Relaxed structures: Fd-3m LiGa(110) on I41/amd HfSiO4(100)

3 cells of LiGa(110) on 2 of HfSiO4(100), with [001] along [001]; the film is strained by +0.7% and −2.9% in the plane and +1.2% along its normal. The learned potential PET-MAD placed the film on the substrate, for up to three pairs of terminations. DFT then relaxed up to 6 Å on each side of the interface, with the rest of the substrate held and the rest of the film rigid, and the same atoms of each slab alone.

The strained slab of Fd-3m LiGa(110) alone (36 Ga and 36 Li atoms), relaxed in r2SCAN+rVV10:
72
Lattice="5.9625 0 0 0 13.114 0 0 0 25.6" pbc="T T F"
Li 1.692 0.858 6.853
Li 3.404 3.044 6.915
Li 1.693 5.229 6.855
Li 3.406 7.415 6.897
Li 1.693 9.601 6.858
Li 3.405 11.786 6.907
Ga 4.834 0.858 7.267
Ga 0.275 3.044 7.274
Ga 4.834 5.23 7.267
Ga 0.276 7.415 7.271
Ga 4.834 9.601 7.267
Ga 0.275 11.786 7.272
Li 0.366 0.858 9.431
Ga 3.279 0.859 9.406
Ga 1.829 3.044 9.417
Li 4.749 3.044 9.445
Li 0.366 5.231 9.431
Ga 3.279 5.229 9.406
Ga 1.83 7.416 9.414
Li 4.747 7.415 9.44
Li 0.366 9.601 9.432
Ga 3.28 9.601 9.407
Ga 1.83 11.787 9.416
Li 4.748 11.787 9.443
Li 1.814 0.86 11.666
Ga 4.793 0.86 11.681
Ga 0.322 3.045 11.684
Li 3.301 3.046 11.672
Li 1.814 5.231 11.667
Ga 4.793 5.231 11.681
Ga 0.321 7.417 11.682
Li 3.301 7.417 11.67
Li 1.814 9.603 11.667
Ga 4.793 9.602 11.681
Ga 0.321 11.788 11.683
Li 3.301 11.788 11.671
Li 0.317 0.859 13.922
Ga 3.309 0.86 13.904
Ga 1.806 3.045 13.903
Li 4.798 3.046 13.922
Li 0.317 5.23 13.922
Ga 3.309 5.231 13.904
Ga 1.806 7.416 13.903
Li 4.798 7.417 13.922
Li 0.317 9.602 13.922
Ga 3.309 9.602 13.904
Ga 1.806 11.787 13.903
Li 4.798 11.788 13.922
Li 1.786 0.861 16.118
Ga 4.805 0.859 16.136
Ga 0.306 3.045 16.138
Li 3.331 3.046 16.113
Li 1.786 5.232 16.118
Ga 4.805 5.231 16.136
Ga 0.306 7.416 16.138
Li 3.331 7.417 16.113
Li 1.786 9.603 16.118
Ga 4.805 9.602 16.136
Ga 0.306 11.788 16.138
Li 3.331 11.789 16.113
Ga 3.239 0.859 18.304
Ga 1.877 3.042 18.297
Ga 3.239 5.23 18.304
Ga 1.877 7.413 18.297
Ga 3.239 9.601 18.304
Ga 1.877 11.784 18.297
Li 0.403 0.857 18.564
Li 4.707 3.045 18.57
Li 0.403 5.228 18.564
Li 4.707 7.416 18.57
Li 0.403 9.6 18.564
Li 4.707 11.787 18.57
